Relaxed structures from a DFT study of the 180° domain wall on (100) in tetragonal PbTi0.500Zr0.500O3

They can include metastable forms and reference structures, such as a clean host or a free molecule. Learned potentials proposed many of the starting structures, and made any amorphous part.

The alloy with the wall at one place (108 O, 36 Pb, 18 Ti and 18 Zr atoms), relaxed in r2SCAN+rVV10:
180
Lattice="8.4229 0 0 0 8.0077 0 0.0793 0.1087 36.1917" pbc="T T T"
O 6.404 5.685 0.014
Pb 0.127 0.34 0.149
Pb 4.011 0.289 0.144
Pb 4.127 4.289 0.092
O 2.244 5.86 0.098
Pb 0.029 4.202 0.194
O 6.634 0.03 1.828
O 4.239 1.946 1.855
O 0.23 1.991 1.856
O 2.245 7.974 1.9
Zr 6.261 2.052 1.995
O 2.241 3.97 2.04
O 4.265 5.946 1.991
O 0.21 5.98 1.959
Ti 2.041 6.13 2.042
Zr 6.274 6.07 2.041
Ti 2.08 2.145 2.05
O 6.667 4.024 2.163
O 2.254 1.918 3.905
O 6.527 1.857 4.008
O 2.31 6.039 3.968
Pb 3.842 0.032 4.129
Pb 3.867 4.247 4.079
O 6.586 6.09 4.099
Pb 8.169 0.057 4.221
Pb 8.179 4.207 4.171
O 2.281 4.108 5.885
O 6.5 4.105 5.942
O 4.362 6.029 5.911
O 4.216 1.947 5.981
O 0.031 1.959 6.02
Zr 2.025 2.067 6.042
Zr 6.201 2.063 6.045
O 0.196 6.018 5.977
Ti 6.138 6.057 6.045
O 2.277 7.954 5.96
Ti 1.965 6.05 6.088
O 6.533 7.952 6.068
O 2.238 5.971 7.942
O 6.474 5.978 7.931
Pb 8.046 0.136 8.079
O 2.255 2.03 8.079
O 6.48 1.986 8.1
Pb 3.835 0.162 8.175
Pb 3.846 4.104 8.226
Pb 8.075 4.121 8.173
O 2.168 0.105 9.914
O 6.337 3.953 9.911
O 6.449 0.098 10
O 4.301 1.97 10.018
O 2.191 3.955 9.956
O 8.395 5.91 10.007
O 4.168 5.987 9.963
Zr 6.207 6.075 10.033
O 0.078 2.017 10.075
Ti 1.885 2.082 10.075
Ti 6.103 2.098 10.055
Zr 2.012 6.094 10.124
Pb 8.213 0.455 12.012
O 2.057 1.93 11.968
O 6.251 1.953 11.992
O 6.224 5.902 12.056
Pb 4.3 0.415 12.171
O 1.952 5.976 12.152
Pb 4.306 4.177 12.322
Pb 0.066 4.362 12.283
O 4.145 2.037 13.933
O 8.248 2.07 13.93
O 6.16 0.157 14.008
O 6.082 3.981 14.015
O 4.043 6.014 13.967
Zr 2.099 2.081 14.057
O 1.942 4.115 14.073
O 8.336 5.954 14.107
Ti 2.214 6.128 14.097
Zr 6.335 6.149 14.106
O 1.942 7.979 14.145
Ti 6.398 2.119 14.171
O 6.173 2.072 16.023
O 1.835 2.029 16.091
O 1.949 6.032 16.086
O 6.014 5.998 16.101
Pb 0.348 4.256 16.158
Pb 0.371 7.998 16.181
Pb 4.505 0.247 16.278
Pb 4.522 4.031 16.258
O 6.145 0.142 18.004
O 4.149 2.019 17.963
O 6.111 3.987 18.042
O 8.401 6.037 18.025
Zr 2.173 2.088 18.145
O 8.272 2.056 18.136
O 1.963 4.14 18.113
Ti 2.255 6.086 18.125
O 4.048 6.074 18.089
Zr 6.437 6.088 18.124
O 1.922 7.996 18.053
Ti 6.484 2.085 18.18
O 6.138 2.041 20.035
O 1.968 6.083 20.069
O 6.064 6.052 20.112
Pb 4.468 0.144 20.233
O 1.984 1.974 20.196
Pb 0.434 4.216 20.242
Pb 4.45 4.163 20.249
Pb 0.446 0.063 20.266
O 2.04 4.044 22.01
O 8.46 6.028 22.036
O 4.065 6.065 21.982
O 6.058 0.08 22.067
O 4.076 2.045 22.086
O 8.455 2.036 22.141
Zr 6.49 2.086 22.139
O 6.05 4.073 22.07
Ti 2.287 6.126 22.144
O 2.014 8.044 22.115
Ti 2.282 2.13 22.159
Zr 6.482 6.087 22.162
O 2.087 5.974 24.007
O 2.003 2.095 24.087
O 6.069 6.078 24.14
Pb 0.451 0.248 24.177
O 6.146 2.046 24.19
Pb 0.465 4.056 24.19
Pb 4.551 0.203 24.303
Pb 4.549 4.058 24.34
O 2.043 0.162 26.002
O 0.064 6.065 25.966
O 6.162 0.151 26.13
O 8.341 2.038 26.063
O 4.105 2.1 26.089
O 1.975 3.988 26.076
O 6.23 3.997 26.091
Zr 2.249 6.104 26.123
Ti 2.344 2.089 26.21
Ti 6.564 2.089 26.171
O 4.244 6.003 26.217
Zr 6.522 6.096 26.172
O 2.019 2.053 28.086
O 6.257 2.072 28.071
O 1.906 6.066 28.127
Pb 0.457 4.023 28.24
O 6.293 6.056 28.216
Pb 0.427 0.221 28.305
Pb 4.641 4.221 28.28
Pb 4.658 8.079 28.263
O 2.043 3.994 30.038
O 4.271 6.058 30.03
O 2.061 0.165 30.088
O 0.094 2.027 30.123
O 4.18 2.075 30.114
O 6.229 8.037 30.081
Ti 2.379 2.108 30.225
Zr 6.54 2.112 30.16
O 6.277 4.155 30.162
Zr 2.315 6.1 30.177
Ti 6.594 6.111 30.194
O 8.384 6.11 30.171
O 2.114 2.088 32.121
O 6.23 6.145 32.087
Pb 4.71 0.182 32.248
O 6.229 1.987 32.185
O 2.064 6.004 32.18
Pb 0.464 0.316 32.271
Pb 4.696 4.153 32.276
Pb 0.431 4.072 32.359
O 6.426 4.009 33.907
O 8.443 2.034 34.042
O 2.17 0.18 34.101
O 6.297 0.169 34.148
O 2.091 3.996 34.129
O 4.237 2.132 34.181
Ti 6.626 2.135 34.206
Ti 2.454 2.155 34.214
O 4.329 5.92 34.228
O 0.128 6.027 34.218
Zr 6.516 6.148 34.197
Zr 2.271 6.152 34.22
O 2.272 2.007 36.136
O 6.582 2.201 36.084

The alloy with the wall at one place (108 O, 36 Pb, 18 Ti and 18 Zr atoms), relaxed in r2SCAN+rVV10:
180
Lattice="8.4229 0 0 0 8.0077 0 0.0793 0.1087 36.1917" pbc="T T T"
O 6.401 5.637 0.019
Pb 4.144 4.284 0.103
O 2.279 5.902 0.106
Pb 0.138 0.325 0.154
Pb 4.035 0.278 0.165
Pb 0.027 4.186 0.184
O 6.597 0.031 1.737
O 4.263 1.973 1.849
O 0.245 1.961 1.881
O 0.226 6.019 1.941
O 2.292 7.978 1.936
Zr 6.287 2.053 2.004
O 2.238 3.977 2.017
O 4.296 5.926 2.013
Ti 2.058 6.131 2.044
Zr 6.307 6.072 2.048
Ti 2.099 2.151 2.054
O 6.706 4.024 2.207
O 2.302 1.956 3.91
O 6.537 1.786 4.006
O 2.324 6.012 3.974
Pb 3.882 0.038 4.112
Pb 3.908 4.248 4.081
O 6.645 6.139 4.096
Pb 8.237 0.065 4.245
Pb 8.236 4.216 4.174
O 2.342 4.114 5.936
O 6.537 4.1 5.876
O 4.412 6.046 5.877
O 2.315 7.96 5.925
O 4.268 1.94 5.988
O 0.084 1.979 5.984
Zr 6.253 2.055 6.045
O 0.246 6.016 6.001
Ti 6.188 6.06 6.04
Zr 2.084 2.069 6.052
Ti 2.017 6.056 6.082
O 6.589 7.95 6.131
O 6.472 5.889 7.92
O 2.35 6.044 7.94
Pb 8.125 0.15 8.124
O 2.301 1.969 8.09
O 6.572 2.079 8.101
Pb 8.117 4.08 8.143
Pb 3.913 0.11 8.16
Pb 3.939 4.099 8.222
O 6.462 0.111 9.928
O 0.04 6.034 9.875
O 2.373 0.093 10.024
O 4.387 2.073 9.959
O 2.271 3.964 9.951
O 6.56 3.955 10.016
O 4.25 5.939 9.955
Zr 6.255 6.062 10.021
O 0.215 1.982 10.069
Ti 1.985 2.048 10.071
Ti 6.148 2.056 10.072
Zr 2.012 6.053 10.091
O 2.351 2.02 11.972
O 6.482 2.018 11.983
O 6.523 5.995 12.026
Pb 8.037 3.933 12.118
O 2.282 6.015 12.115
Pb 3.885 0.095 12.168
Pb 8.068 0.229 12.171
Pb 3.905 4.144 12.245
O 8.44 1.974 13.944
O 6.418 0.12 13.971
O 4.338 2.061 13.986
O 6.505 3.95 13.97
O 2.236 4.111 14.042
O 0.137 6.076 14.034
O 2.327 7.977 13.988
Zr 1.989 2.062 14.062
Ti 6.142 2.053 14.14
O 4.258 5.957 14.096
Ti 1.91 6.066 14.101
Zr 6.236 6.068 14.073
O 6.443 2.042 16.002
O 2.221 6.08 16.049
O 2.262 1.92 16.068
O 6.542 5.938 16.075
Pb 8.028 4 16.206
Pb 3.853 4.293 16.164
Pb 3.808 7.978 16.154
Pb 8.07 0.247 16.259
O 6.352 0.118 17.948
O 6.445 3.941 17.965
O 2.101 4.124 17.993
O 4.179 5.95 18.028
O 8.447 1.897 18.062
Zr 2.073 2.103 18.124
O 4.276 2.066 18.118
O 0.077 6.064 18.127
Ti 1.916 6.113 18.122
Zr 6.196 6.087 18.122
O 2.221 7.963 18.063
Ti 6.097 2.086 18.169
O 6.311 1.991 20.026
O 2.038 5.934 20.049
Pb 0.048 0.453 20.121
O 6.213 5.897 20.125
O 1.971 1.944 20.191
Pb 0.219 4.354 20.214
Pb 4.083 4.403 20.263
Pb 4.093 0.194 20.414
O 3.993 6.099 21.918
O 2.01 4.024 22.031
O 8.445 5.984 22.031
O 5.995 0.088 22.083
O 4.015 2.016 22.053
O 8.381 2.018 22.096
Zr 6.365 2.129 22.128
O 2.01 8.04 22.101
Ti 2.174 2.194 22.167
O 5.979 4.098 22.229
Zr 6.43 6.116 22.154
Ti 2.125 6.214 22.16
O 2.045 5.979 24.01
O 1.93 2.093 24.093
Pb 0.336 0.336 24.246
O 6.097 2.005 24.201
Pb 0.384 4.096 24.244
O 5.997 6.133 24.153
Pb 4.509 0.206 24.299
Pb 4.506 4.117 24.298
O 8.435 6.066 25.949
O 1.968 0.181 26.027
O 8.275 2.048 26.048
O 4.067 2.107 26.109
O 1.921 4.003 26.088
O 6.184 4.015 26.053
Zr 2.205 6.127 26.129
O 6.12 0.163 26.18
Ti 2.311 2.109 26.219
Ti 6.488 2.111 26.175
O 4.195 6.027 26.24
Zr 6.466 6.112 26.182
O 1.982 2.068 28.092
O 6.214 2.13 28.08
O 1.861 6.085 28.134
O 6.271 6.024 28.225
Pb 4.617 0.092 28.278
Pb 0.396 0.238 28.312
Pb 0.421 4.04 28.26
Pb 4.605 4.229 28.296
O 2.03 4.008 30.038
O 4.246 6.083 30.039
O 2.027 0.179 30.095
O 0.071 2.056 30.134
O 4.157 2.076 30.122
O 6.223 8.048 30.052
Ti 2.355 2.121 30.235
Zr 6.517 2.122 30.171
O 6.24 4.166 30.207
Zr 2.289 6.114 30.185
Ti 6.572 6.123 30.201
O 8.362 6.106 30.18
O 2.101 2.105 32.127
O 6.221 6.189 32.097
O 6.226 1.966 32.196
O 2.051 6.014 32.188
Pb 4.694 0.186 32.273
Pb 0.455 0.326 32.286
Pb 4.685 4.167 32.283
Pb 0.423 4.071 32.369
O 6.433 4.021 33.879
O 8.443 2.046 34.045
O 2.171 0.189 34.093
O 2.089 4.004 34.149
O 6.298 0.181 34.2
O 4.24 2.143 34.19
Ti 6.626 2.146 34.216
Ti 2.456 2.159 34.232
O 4.333 5.934 34.224
O 0.128 6.039 34.246
Zr 2.274 6.157 34.229
Zr 6.515 6.156 34.208
O 2.277 2 36.145
O 6.608 2.273 36.089

The alloy with the wall at one place (108 O, 36 Pb, 18 Ti and 18 Zr atoms), relaxed in r2SCAN+rVV10:
180
Lattice="8.4229 0 0 0 8.0077 0 0.0793 0.1087 36.1917" pbc="T T T"
O 6.385 5.637 0.022
Pb 4.145 4.283 0.124
O 2.299 5.92 0.106
Pb 0.149 0.308 0.17
Pb 4.044 0.28 0.173
Pb 0.019 4.184 0.197
O 6.59 0.039 1.735
O 4.267 1.991 1.85
O 0.248 1.963 1.883
O 0.231 6.04 1.929
O 2.301 7.989 1.938
Zr 6.294 2.061 2.01
O 2.235 3.987 2.007
O 4.3 5.928 2.022
Ti 2.065 6.141 2.049
Ti 2.102 2.159 2.061
Zr 6.311 6.08 2.053
O 6.722 4.034 2.203
O 2.303 1.975 3.912
O 6.542 1.805 4.011
O 2.324 6.027 3.974
Pb 3.888 0.055 4.125
Pb 3.917 4.264 4.094
O 6.653 6.154 4.099
Pb 8.244 4.231 4.192
Pb 8.244 0.082 4.259
O 2.352 4.135 5.935
O 6.538 4.123 5.885
O 4.417 6.07 5.874
O 2.314 7.981 5.931
O 0.09 2.009 5.987
O 4.274 1.964 5.98
O 0.253 6.033 6.007
Ti 6.193 6.081 6.047
Zr 2.091 2.089 6.062
Zr 6.259 2.075 6.054
Ti 2.024 6.075 6.093
O 6.6 7.973 6.128
O 6.475 5.932 7.926
O 2.357 6.056 7.944
Pb 8.131 0.166 8.137
O 2.32 2.033 8.095
O 6.568 2.099 8.107
Pb 3.924 0.137 8.197
Pb 3.935 4.112 8.227
Pb 8.123 4.099 8.161
O 6.495 0.142 9.946
O 0.046 6.05 9.866
O 2.342 0.132 10
O 4.393 2.084 9.971
O 2.308 4.001 9.982
O 6.544 3.989 10.019
O 4.255 6.018 9.968
Zr 6.26 6.084 10.03
O 0.219 2.05 10.059
Ti 1.989 2.074 10.087
Ti 6.155 2.081 10.083
Zr 2.018 6.086 10.103
O 2.334 2.07 11.983
O 6.502 2.067 11.987
O 6.561 6.065 12.031
Pb 8.048 3.934 12.137
O 2.263 6.08 12.124
Pb 3.899 0.047 12.245
Pb 8.069 0.223 12.172
Pb 3.892 4.119 12.227
O 6.462 0.154 13.94
O 4.343 2.073 13.968
O 8.44 2.057 13.973
O 6.465 3.989 14.003
O 2.287 4.146 14.022
O 4.26 6.082 14.034
O 2.291 8.019 14.044
Zr 1.989 2.077 14.074
Ti 6.146 2.062 14.147
O 0.148 6.098 14.07
Ti 1.924 6.076 14.126
Zr 6.231 6.072 14.077
O 6.413 2.023 16.006
O 2.322 2.144 16.081
O 2.262 6.067 16.057
O 6.524 6.206 16.083
Pb 8.035 0.153 16.231
Pb 8.05 3.939 16.229
Pb 3.827 4.165 16.19
Pb 3.832 7.936 16.196
O 6.379 4.021 17.881
O 8.419 2.173 17.979
O 0.116 6.053 18.032
O 2.186 8.027 18.003
O 6.483 0.174 18.097
Zr 1.968 2.071 18.135
O 4.309 2.067 18.119
O 2.266 4.167 18.08
Ti 1.907 6.07 18.131
Zr 6.167 6.077 18.117
O 4.193 6.167 18.075
Ti 6.107 2.084 18.174
O 6.402 2.28 20.018
O 2.121 6.19 20.046
O 6.609 5.986 20.093
O 2.211 2.114 20.184
Pb 8.154 3.984 20.231
Pb 3.777 7.921 20.199
Pb 3.772 4.004 20.267
Pb 8.194 7.929 20.259
O 6.373 0.09 21.813
O 2.016 4.156 21.983
O 4.117 6.062 21.961
O 2.189 0.134 22.078
O 0.096 2.044 22.122
Zr 6.173 2.07 22.145
O 4.149 2.274 22.146
Ti 1.974 6 22.141
Zr 6.123 6.06 22.143
O 0.113 6.284 22.093
Ti 1.974 1.953 22.158
O 6.601 4.089 22.154
O 2.036 6.092 24.006
O 2.056 2.255 24.069
O 6.267 6.418 24.121
O 6.166 1.993 24.21
Pb 0.218 3.791 24.197
Pb 0.108 7.842 24.16
Pb 4.105 3.708 24.289
Pb 4.332 8.048 24.465
O 1.973 0.156 25.989
O 4.001 2.073 26.044
O 8.403 6.152 25.967
O 8.315 2.092 26.06
O 1.955 3.993 26.112
O 6.147 3.988 26.062
Zr 2.147 6.04 26.122
O 4.183 6.168 26.073
Ti 2.189 2.01 26.246
Ti 6.514 2.054 26.156
Zr 6.391 6.007 26.158
O 6.122 0.172 26.261
O 1.97 2.025 28.103
O 6.175 2.185 28.084
O 1.9 6.158 28.138
O 6.197 6.017 28.207
Pb 0.388 3.963 28.328
Pb 4.621 4.061 28.283
Pb 4.623 8.023 28.265
Pb 0.355 8.09 28.336
O 2.052 3.997 30.026
O 6.267 8.034 30.018
O 1.965 0.16 30.144
O 4.141 2.051 30.12
O 8.484 2.117 30.118
O 4.261 6.122 30.114
O 8.338 6.06 30.106
Ti 2.338 2.082 30.242
Zr 6.51 2.084 30.178
O 6.192 4.144 30.191
Zr 2.315 6.081 30.189
Ti 6.537 6.089 30.195
O 2.086 2.105 32.125
O 6.264 6.188 32.093
O 6.216 1.964 32.198
O 1.992 6.031 32.186
Pb 4.685 0.16 32.302
Pb 0.471 0.262 32.292
Pb 4.682 4.123 32.301
Pb 0.412 4.038 32.37
O 6.433 4.014 33.88
O 2.167 0.181 34.08
O 8.447 2.045 34.056
O 2.088 4.001 34.14
O 6.295 0.176 34.205
Ti 2.444 2.149 34.237
O 4.228 2.134 34.178
Ti 6.636 2.133 34.224
O 4.332 5.942 34.192
Zr 2.274 6.14 34.232
Zr 6.519 6.144 34.209
O 0.127 6.046 34.278
O 2.279 1.998 36.143
O 6.601 2.281 36.091
